Relaxed structures from a DFT study of O2 adsorbed on Ru(0001) precovered with 1.3 dmpd per nm²

They can include metastable forms and reference structures, such as a clean host or a free molecule. Learned potentials proposed many of the starting structures, and made any amorphous part.

A slab (C14H22O2Ru100), relaxed in rev-vdW-DF2 with the first 50 atoms held:
138
Lattice="13.5531 0 0 -6.7765 11.7373 0 0 0 25" pbc="T T F"
Ru 0 1.565 6
Ru 2.711 1.565 6
Ru 5.421 1.565 6
Ru 8.132 1.565 6
Ru 10.842 1.565 6
Ru -1.355 3.912 6
Ru 1.355 3.912 6
Ru 4.066 3.912 6
Ru 6.777 3.912 6
Ru 9.487 3.912 6
Ru -2.711 6.26 6
Ru 0 6.26 6
Ru 2.711 6.26 6
Ru 5.421 6.26 6
Ru 8.132 6.26 6
Ru -4.066 8.607 6
Ru -1.355 8.607 6
Ru 1.355 8.607 6
Ru 4.066 8.607 6
Ru 6.776 8.607 6
Ru -5.421 10.955 6
Ru -2.711 10.955 6
Ru 0 10.955 6
Ru 2.711 10.955 6
Ru 5.421 10.955 6
Ru 1.355 0.782 8.138
Ru 4.066 0.782 8.138
Ru 6.777 0.782 8.138
Ru 9.487 0.782 8.138
Ru 12.198 0.782 8.138
Ru 0 3.13 8.138
Ru 2.711 3.13 8.138
Ru 5.421 3.13 8.138
Ru 8.132 3.13 8.138
Ru 10.843 3.13 8.138
Ru -1.355 5.477 8.138
Ru 1.355 5.477 8.138
Ru 4.066 5.477 8.138
Ru 6.777 5.477 8.138
Ru 9.487 5.477 8.138
Ru -2.711 7.825 8.138
Ru 0 7.825 8.138
Ru 2.711 7.825 8.138
Ru 5.421 7.825 8.138
Ru 8.132 7.825 8.138
Ru -4.066 10.172 8.138
Ru -1.355 10.172 8.138
Ru 1.355 10.172 8.138
Ru 4.066 10.172 8.138
Ru 6.777 10.172 8.138
Ru -0.004 1.57 10.251
Ru 2.71 1.563 10.274
Ru 5.42 1.555 10.26
Ru 8.12 1.558 10.263
Ru 10.855 1.565 10.273
Ru -1.359 3.896 10.27
Ru 1.36 3.906 10.276
Ru 4.068 3.913 10.274
Ru 6.775 3.913 10.28
Ru 9.495 3.912 10.281
Ru -2.719 6.25 10.26
Ru -0.005 6.267 10.256
Ru 2.708 6.272 10.258
Ru 5.432 6.254 10.256
Ru 8.127 6.258 10.293
Ru -4.065 8.612 10.28
Ru -1.358 8.602 10.275
Ru 1.356 8.607 10.268
Ru 4.061 8.614 10.282
Ru 6.79 8.608 10.277
Ru -5.417 10.948 10.277
Ru 0.001 10.95 10.271
Ru 2.717 10.948 10.25
Ru -2.714 10.952 10.266
Ru 5.43 10.955 10.275
Ru 4.068 0.733 12.32
Ru 1.358 0.765 12.35
Ru 6.767 0.798 12.321
Ru 9.44 0.757 12.33
Ru 8.118 3.121 12.332
Ru 1.279 5.486 12.345
Ru 9.498 5.505 12.338
Ru -2.748 7.781 12.334
Ru 8.154 7.824 12.34
Ru -4.013 10.148 12.333
Ru 4.004 10.185 12.315
Ru 12.201 0.726 12.448
Ru 2.73 3.082 12.35
Ru 5.424 3.086 12.443
Ru 10.779 3.111 12.445
Ru 0.042 3.217 12.383
Ru -1.313 5.487 12.38
Ru 4.044 5.474 12.368
Ru 6.793 5.488 12.354
Ru 2.793 7.811 12.388
Ru 0 7.892 12.392
Ru 5.398 7.868 12.351
Ru 6.83 10.148 12.358
Ru -1.325 10.153 12.413
Ru 1.342 10.156 12.406
O 0.02 4.763 13.762
O 0.019 9.397 13.752
C -0.011 0.031 14.133
C 9.636 2.264 14.148
C 4.115 2.704 14.199
C 4.089 7.313 14.202
H 9.504 1.138 14.272
H 3.063 3.152 14.274
C 5.132 5.034 14.32
H 0.902 0.656 14.389
H 6.123 5.557 14.438
H 5.149 7.717 14.354
C 12.126 2.036 14.473
C 3.975 5.875 14.527
H 6.937 10.728 14.505
C 12.251 0.597 14.565
H 8.743 2.759 14.572
C 10.907 2.82 14.597
C 5.216 3.583 14.555
H 4.115 1.721 14.696
H -0.507 2.611 14.674
H 3.433 7.97 14.801
H 4.521 10.448 15.041
H 1.915 5.976 15.199
H 10.076 4.705 15.26
H 6.481 2.042 15.415
H -1.704 4.585 15.41
H 7.145 3.703 15.521
C 10.908 4.025 15.502
C 2.87 5.518 15.494
C 4.618 11.467 15.457
H 10.386 0.125 15.621
C 6.225 3.101 15.568
H 2.706 4.442 15.611
H 5.104 11.38 16.445
H 3.147 5.919 16.488
H 5.811 3.212 16.587
H 10.797 3.702 16.554

A slab (C14H22O2Ru100), relaxed in rev-vdW-DF2 with the first 50 atoms held:
138
Lattice="13.5531 0 0 -6.7765 11.7373 0 0 0 25" pbc="T T F"
Ru 0 1.565 6
Ru 2.711 1.565 6
Ru 5.421 1.565 6
Ru 8.132 1.565 6
Ru 10.842 1.565 6
Ru -1.355 3.912 6
Ru 1.355 3.912 6
Ru 4.066 3.912 6
Ru 6.777 3.912 6
Ru 9.487 3.912 6
Ru -2.711 6.26 6
Ru 0 6.26 6
Ru 2.711 6.26 6
Ru 5.421 6.26 6
Ru 8.132 6.26 6
Ru -4.066 8.607 6
Ru -1.355 8.607 6
Ru 1.355 8.607 6
Ru 4.066 8.607 6
Ru 6.776 8.607 6
Ru -5.421 10.955 6
Ru -2.711 10.955 6
Ru 0 10.955 6
Ru 2.711 10.955 6
Ru 5.421 10.955 6
Ru 1.355 0.782 8.138
Ru 4.066 0.782 8.138
Ru 6.777 0.782 8.138
Ru 9.487 0.782 8.138
Ru 12.198 0.782 8.138
Ru 0 3.13 8.138
Ru 2.711 3.13 8.138
Ru 5.421 3.13 8.138
Ru 8.132 3.13 8.138
Ru 10.843 3.13 8.138
Ru -1.355 5.477 8.138
Ru 1.355 5.477 8.138
Ru 4.066 5.477 8.138
Ru 6.777 5.477 8.138
Ru 9.487 5.477 8.138
Ru -2.711 7.825 8.138
Ru 0 7.825 8.138
Ru 2.711 7.825 8.138
Ru 5.421 7.825 8.138
Ru 8.132 7.825 8.138
Ru -4.066 10.172 8.138
Ru -1.355 10.172 8.138
Ru 1.355 10.172 8.138
Ru 4.066 10.172 8.138
Ru 6.777 10.172 8.138
Ru -5.422 10.96 10.235
Ru 0.004 1.562 10.259
Ru 2.709 1.563 10.277
Ru 5.416 1.562 10.28
Ru 8.136 1.553 10.252
Ru 10.842 1.566 10.262
Ru -1.354 3.914 10.276
Ru 1.353 3.923 10.277
Ru 4.06 3.914 10.276
Ru 6.776 3.912 10.271
Ru 9.491 3.919 10.289
Ru 2.711 6.25 10.285
Ru -2.711 6.251 10.257
Ru 0.005 6.259 10.266
Ru 5.414 6.254 10.285
Ru 8.141 6.26 10.255
Ru -4.063 8.6 10.257
Ru -1.356 8.596 10.272
Ru 1.362 8.611 10.285
Ru 4.06 8.606 10.268
Ru 6.766 8.624 10.255
Ru 5.43 10.944 10.271
Ru -2.704 10.963 10.272
Ru -0.002 10.959 10.276
Ru 2.695 10.952 10.274
Ru 1.337 0.805 12.328
Ru 4.024 0.793 12.325
Ru 0.038 3.091 12.329
Ru 2.699 3.12 12.336
Ru 8.104 3.073 12.331
Ru 1.347 5.468 12.338
Ru 4.034 5.468 12.343
Ru 6.797 5.455 12.335
Ru -2.715 7.846 12.313
Ru -0.015 7.772 12.344
Ru 2.757 7.814 12.334
Ru 5.389 7.827 12.34
Ru -1.395 10.124 12.333
Ru -4.054 10.175 12.334
Ru 6.719 0.794 12.448
Ru 9.58 0.782 12.369
Ru 12.149 0.784 12.371
Ru 5.402 3.145 12.351
Ru 10.85 3.199 12.394
Ru -1.41 5.477 12.398
Ru 8.163 7.797 12.364
Ru 4.064 10.211 12.383
Ru 9.455 5.419 12.514
Ru 1.304 10.118 12.452
Ru 6.803 10.162 12.452
O 10.886 0.001 13.756
O -2.643 4.674 13.782
C 6.782 2.276 14.15
C -0.007 9.497 14.147
C 8.113 5.814 14.243
C -5.476 10.504 14.213
H 6.997 5.513 14.278
C 7.129 8.13 14.309
H -1.053 9.931 14.275
H -4.407 10.102 14.261
H 7.783 2.733 14.408
H 6.14 7.61 14.427
C 7.793 0.044 14.483
H 5.966 2.948 14.512
C 8.278 7.264 14.5
C 6.61 0.873 14.567
H -0.013 8.467 14.564
C 7.015 9.58 14.557
C 1.093 10.334 14.606
H 8.749 0.554 14.686
H -5.512 11.481 14.717
H 4.496 1.01 15.026
H 8.595 5.144 14.973
H -3.197 7.123 15.102
H 2.349 8.701 15.271
C 5.419 0.562 15.441
C -4.128 7.624 15.418
H -3.941 8.702 15.489
H 5.062 9.413 15.457
C 2.134 9.751 15.524
H 3.066 10.329 15.464
H 5.718 11.066 15.467
C 5.981 10.005 15.568
H -1.532 11.227 15.581
H 5.583 1.005 16.441
H 9.189 7.261 16.436
H 1.773 9.788 16.569
H 6.375 9.831 16.587

A slab (C14H22O2Ru100), relaxed in rev-vdW-DF2 with the first 50 atoms held:
138
Lattice="13.5531 0 0 -6.7765 11.7373 0 0 0 25" pbc="T T F"
Ru 0 1.565 6
Ru 2.711 1.565 6
Ru 5.421 1.565 6
Ru 8.132 1.565 6
Ru 10.842 1.565 6
Ru -1.355 3.912 6
Ru 1.355 3.912 6
Ru 4.066 3.912 6
Ru 6.777 3.912 6
Ru 9.487 3.912 6
Ru -2.711 6.26 6
Ru 0 6.26 6
Ru 2.711 6.26 6
Ru 5.421 6.26 6
Ru 8.132 6.26 6
Ru -4.066 8.607 6
Ru -1.355 8.607 6
Ru 1.355 8.607 6
Ru 4.066 8.607 6
Ru 6.776 8.607 6
Ru -5.421 10.955 6
Ru -2.711 10.955 6
Ru 0 10.955 6
Ru 2.711 10.955 6
Ru 5.421 10.955 6
Ru 1.355 0.782 8.138
Ru 4.066 0.782 8.138
Ru 6.777 0.782 8.138
Ru 9.487 0.782 8.138
Ru 12.198 0.782 8.138
Ru 0 3.13 8.138
Ru 2.711 3.13 8.138
Ru 5.421 3.13 8.138
Ru 8.132 3.13 8.138
Ru 10.843 3.13 8.138
Ru -1.355 5.477 8.138
Ru 1.355 5.477 8.138
Ru 4.066 5.477 8.138
Ru 6.777 5.477 8.138
Ru 9.487 5.477 8.138
Ru -2.711 7.825 8.138
Ru 0 7.825 8.138
Ru 2.711 7.825 8.138
Ru 5.421 7.825 8.138
Ru 8.132 7.825 8.138
Ru -4.066 10.172 8.138
Ru -1.355 10.172 8.138
Ru 1.355 10.172 8.138
Ru 4.066 10.172 8.138
Ru 6.777 10.172 8.138
Ru 8.135 1.562 10.246
Ru 8.138 6.259 10.248
Ru -5.415 10.96 10.231
Ru 0.006 1.567 10.264
Ru 2.711 1.567 10.28
Ru 5.42 1.567 10.28
Ru 10.845 1.591 10.27
Ru -1.368 3.9 10.268
Ru 1.36 3.918 10.278
Ru 4.058 3.913 10.273
Ru 6.769 3.917 10.273
Ru 9.512 3.901 10.283
Ru -2.715 6.251 10.265
Ru 0.002 6.256 10.284
Ru 2.709 6.256 10.278
Ru 5.419 6.26 10.28
Ru -4.077 8.605 10.268
Ru -1.361 8.601 10.268
Ru 1.36 8.611 10.279
Ru 4.056 8.603 10.258
Ru 6.777 8.617 10.269
Ru 5.435 10.942 10.27
Ru -2.703 10.963 10.273
Ru 0 10.961 10.275
Ru 2.693 10.953 10.267
Ru 1.347 0.805 12.346
Ru 4.038 0.797 12.324
Ru 0.026 3.134 12.325
Ru 2.689 3.119 12.335
Ru 8.111 3.115 12.318
Ru -1.34 5.497 12.326
Ru 1.364 5.472 12.338
Ru 4.056 5.475 12.336
Ru 6.755 5.48 12.346
Ru 9.505 5.475 12.334
Ru -2.696 7.813 12.315
Ru -0.014 7.783 12.348
Ru 2.751 7.814 12.333
Ru 5.366 7.836 12.338
Ru -1.388 10.134 12.334
Ru -4.046 10.175 12.332
Ru 9.558 0.747 12.35
Ru 12.146 0.744 12.352
Ru 5.425 3.164 12.355
Ru 1.314 10.133 12.449
Ru 4.061 10.208 12.371
Ru 6.788 10.176 12.44
Ru 6.724 0.804 12.45
Ru 8.165 7.781 12.484
Ru 10.842 3.178 12.599
O 4.09 11.727 13.743
C 8.097 6.253 14.119
C -0.006 9.524 14.137
C -5.442 10.759 14.118
C 6.766 2.308 14.153
H -4.392 10.316 14.249
O 10.788 3.148 14.329
H -1.057 9.956 14.261
H 7.76 2.771 14.417
H 7.098 5.755 14.357
C 7.068 8.473 14.391
H 1.346 0.048 14.547
C 7.781 0.08 14.483
H 5.944 2.975 14.514
H 8.927 5.582 14.459
C 6.593 0.903 14.565
C 8.233 7.634 14.596
H 6.084 7.97 14.55
H -0.012 8.497 14.562
C 7.002 9.927 14.574
C 1.086 10.368 14.6
H 8.732 0.594 14.692
H 4.473 1.021 14.999
H -3.238 7.521 15.164
H 2.347 8.742 15.278
C 5.395 0.584 15.426
H 5.814 11.521 15.446
C -4.183 7.957 15.53
C 2.123 9.791 15.527
H 3.05 10.377 15.473
H 5.101 9.897 15.583
C 6.044 10.46 15.603
H -1.545 11.248 15.572
H -4.037 9.034 15.674
H 5.543 1.035 16.425
H 9.159 7.516 16.521
H 1.754 9.829 16.569
H 6.489 10.337 16.608

A slab (C14H22O2Ru100), relaxed in rev-vdW-DF2 with the first 50 atoms held:
138
Lattice="13.5531 0 0 -6.7765 11.7373 0 0 0 25" pbc="T T F"
Ru 0 1.565 6
Ru 2.711 1.565 6
Ru 5.421 1.565 6
Ru 8.132 1.565 6
Ru 10.842 1.565 6
Ru -1.355 3.912 6
Ru 1.355 3.912 6
Ru 4.066 3.912 6
Ru 6.777 3.912 6
Ru 9.487 3.912 6
Ru -2.711 6.26 6
Ru 0 6.26 6
Ru 2.711 6.26 6
Ru 5.421 6.26 6
Ru 8.132 6.26 6
Ru -4.066 8.607 6
Ru -1.355 8.607 6
Ru 1.355 8.607 6
Ru 4.066 8.607 6
Ru 6.776 8.607 6
Ru -5.421 10.955 6
Ru -2.711 10.955 6
Ru 0 10.955 6
Ru 2.711 10.955 6
Ru 5.421 10.955 6
Ru 1.355 0.782 8.138
Ru 4.066 0.782 8.138
Ru 6.777 0.782 8.138
Ru 9.487 0.782 8.138
Ru 12.198 0.782 8.138
Ru 0 3.13 8.138
Ru 2.711 3.13 8.138
Ru 5.421 3.13 8.138
Ru 8.132 3.13 8.138
Ru 10.843 3.13 8.138
Ru -1.355 5.477 8.138
Ru 1.355 5.477 8.138
Ru 4.066 5.477 8.138
Ru 6.777 5.477 8.138
Ru 9.487 5.477 8.138
Ru -2.711 7.825 8.138
Ru 0 7.825 8.138
Ru 2.711 7.825 8.138
Ru 5.421 7.825 8.138
Ru 8.132 7.825 8.138
Ru -4.066 10.172 8.138
Ru -1.355 10.172 8.138
Ru 1.355 10.172 8.138
Ru 4.066 10.172 8.138
Ru 6.777 10.172 8.138
Ru 5.424 1.573 10.248
Ru 10.847 1.571 10.232
Ru 4.079 8.608 10.249
Ru 0.012 1.565 10.268
Ru 2.707 1.563 10.275
Ru 8.15 1.57 10.274
Ru -1.371 3.922 10.272
Ru 1.354 3.924 10.261
Ru 4.063 3.915 10.271
Ru 6.776 3.914 10.291
Ru 9.49 3.916 10.283
Ru -2.718 6.272 10.264
Ru -0.003 6.264 10.275
Ru 2.711 6.256 10.264
Ru 5.424 6.255 10.284
Ru 8.127 6.261 10.275
Ru -4.068 8.614 10.261
Ru -1.357 8.598 10.255
Ru 1.358 8.603 10.271
Ru 6.769 8.602 10.282
Ru -2.709 10.939 10.266
Ru -0.002 10.944 10.269
Ru 5.41 10.945 10.278
Ru -5.422 10.954 10.278
Ru 2.716 10.971 10.267
Ru 6.798 0.747 12.315
Ru 1.344 0.77 12.347
Ru 12.227 0.786 12.331
Ru 5.44 3.14 12.342
Ru 10.798 3.149 12.348
Ru -0.033 3.234 12.329
Ru 8.125 3.162 12.334
Ru 4.039 5.452 12.322
Ru 6.785 5.479 12.343
Ru 9.455 5.459 12.337
Ru 2.683 7.783 12.347
Ru 8.156 7.825 12.331
Ru -4.081 10.13 12.327
Ru 1.34 10.127 12.322
Ru 6.823 10.179 12.328
Ru 4.067 0.768 12.365
Ru 9.487 0.818 12.446
Ru 2.698 3.102 12.446
Ru 1.374 5.456 12.412
Ru -2.687 7.807 12.387
Ru 5.454 7.785 12.369
Ru -0.035 7.882 12.409
Ru -1.313 10.244 12.389
Ru -1.338 5.484 12.522
Ru 4.088 10.14 12.48
O -1.374 7.144 13.746
O 0.057 4.672 13.768
C 10.873 1.367 14.096
C 4.07 8.605 14.099
H 11.924 0.906 14.228
C -1.066 11.551 14.188
H 6.568 0.563 14.283
H 1.632 1.093 14.316
C 4.301 1.878 14.335
C 1.793 2.213 14.279
H 5.266 2.449 14.429
H 4.914 7.936 14.434
H 3.086 8.089 14.351
C 3.04 10.824 14.414
C 4.415 0.451 14.517
H 10.906 2.39 14.534
C 9.76 0.546 14.574
C 3.113 2.708 14.571
C 4.209 9.983 14.59
H 2.061 10.32 14.585
H 0.963 2.744 14.753
H -0.783 10.701 14.836
H 6.303 9.878 15.129
H -3.412 10.371 15.072
H 4.194 4.453 15.261
H 8.563 2.168 15.381
H 2.416 4.592 15.383
C 3.266 3.902 15.483
C 5.358 10.302 15.511
C -3.243 11.393 15.453
C 8.848 1.133 15.625
H 2.561 0.117 15.652
H 5.501 11.378 15.668
H 7.935 0.535 15.752
H -2.719 11.298 16.422
H 3.317 3.562 16.535
H 5.161 9.848 16.5
H 9.368 1.14 16.601

A slab (C14H22O2Ru100, net moment 1.7 μB), relaxed in rev-vdW-DF2 with the first 50 atoms held:
138
Lattice="13.5531 0 0 -6.7765 11.7373 0 0 0 25" pbc="T T F"
Ru 0 1.565 6
Ru 2.711 1.565 6
Ru 5.421 1.565 6
Ru 8.132 1.565 6
Ru 10.842 1.565 6
Ru -1.355 3.912 6
Ru 1.355 3.912 6
Ru 4.066 3.912 6
Ru 6.777 3.912 6
Ru 9.487 3.912 6
Ru -2.711 6.26 6
Ru 0 6.26 6
Ru 2.711 6.26 6
Ru 5.421 6.26 6
Ru 8.132 6.26 6
Ru -4.066 8.607 6
Ru -1.355 8.607 6
Ru 1.355 8.607 6
Ru 4.066 8.607 6
Ru 6.776 8.607 6
Ru -5.421 10.955 6
Ru -2.711 10.955 6
Ru 0 10.955 6
Ru 2.711 10.955 6
Ru 5.421 10.955 6
Ru 1.355 0.782 8.138
Ru 4.066 0.782 8.138
Ru 6.777 0.782 8.138
Ru 9.487 0.782 8.138
Ru 12.198 0.782 8.138
Ru 0 3.13 8.138
Ru 2.711 3.13 8.138
Ru 5.421 3.13 8.138
Ru 8.132 3.13 8.138
Ru 10.843 3.13 8.138
Ru -1.355 5.477 8.138
Ru 1.355 5.477 8.138
Ru 4.066 5.477 8.138
Ru 6.777 5.477 8.138
Ru 9.487 5.477 8.138
Ru -2.711 7.825 8.138
Ru 0 7.825 8.138
Ru 2.711 7.825 8.138
Ru 5.421 7.825 8.138
Ru 8.132 7.825 8.138
Ru -4.066 10.172 8.138
Ru -1.355 10.172 8.138
Ru 1.355 10.172 8.138
Ru 4.066 10.172 8.138
Ru 6.777 10.172 8.138
Ru 4.072 3.917 10.229
Ru -2.706 10.952 10.246
Ru -0.01 1.565 10.267
Ru 2.714 1.574 10.263
Ru 5.412 1.558 10.274
Ru 8.127 1.556 10.276
Ru 10.844 1.56 10.27
Ru -1.363 3.914 10.279
Ru 1.358 3.903 10.275
Ru 6.785 3.916 10.276
Ru 9.482 3.913 10.264
Ru -2.705 6.252 10.255
Ru -0.002 6.261 10.291
Ru 2.713 6.254 10.275
Ru 5.416 6.261 10.282
Ru 8.13 6.263 10.278
Ru -4.068 8.606 10.272
Ru -1.346 8.607 10.277
Ru 1.357 8.604 10.276
Ru 4.066 8.608 10.275
Ru 6.771 8.606 10.274
Ru -0.004 10.945 10.278
Ru 2.714 10.948 10.284
Ru 5.42 10.949 10.279
Ru -5.422 10.954 10.284
Ru 1.305 0.787 12.343
Ru 6.796 0.766 12.323
Ru 12.236 0.757 12.335
Ru 0.001 3.12 12.325
Ru 5.448 3.132 12.34
Ru 8.102 3.094 12.343
Ru 1.326 5.481 12.33
Ru 6.75 5.49 12.325
Ru -2.704 7.808 12.344
Ru 0.017 7.827 12.34
Ru 2.71 7.823 12.338
Ru 5.413 7.814 12.335
Ru 1.36 10.169 12.338
Ru 4.074 10.161 12.343
Ru 6.769 10.167 12.336
Ru 9.479 0.743 12.352
Ru 2.695 3.146 12.43
Ru 10.844 3.091 12.415
Ru -1.301 5.471 12.353
Ru 4.064 5.501 12.355
Ru 9.437 5.501 12.441
Ru 8.117 7.855 12.355
Ru -1.317 10.136 12.362
Ru -4.087 10.168 12.354
Ru 4.097 0.75 12.465
C 9.527 2.51 14.143
C 4.037 3.7 14.118
C -3.99 7.008 14.107
C -2.741 10.937 14.074
H 8.495 2.971 14.288
H 5.082 3.247 14.258
H -2.98 7.497 14.334
H -3.738 10.423 14.323
C 2.988 1.41 14.374
C 10.614 4.782 14.359
H -1.911 10.269 14.436
H 2.004 0.9 14.527
C 2.918 2.865 14.55
C 10.666 3.33 14.541
H -1.953 5.29 14.517
H 8.758 7.666 14.513
C 4.154 0.573 14.578
H 9.512 1.492 14.588
H 4.05 4.719 14.56
C 9.45 5.619 14.565
H 6.233 0.476 15.167
H 7.378 5.702 15.18
H 11.911 1.708 15.261
H 1.682 4.467 15.328
H -0.923 3.337 15.404
C 5.275 0.886 15.534
H 0.992 2.827 15.497
C 11.695 2.766 15.48
C 1.921 3.412 15.534
C 8.343 5.302 15.538
H 5.402 1.961 15.712
H 8.224 4.23 15.732
H 5.055 0.408 16.505
H 11.338 2.841 16.524
H 8.572 5.791 16.502
H 2.322 3.338 16.562
O -2.901 8.352 16.709
O -3.371 9.506 16.754
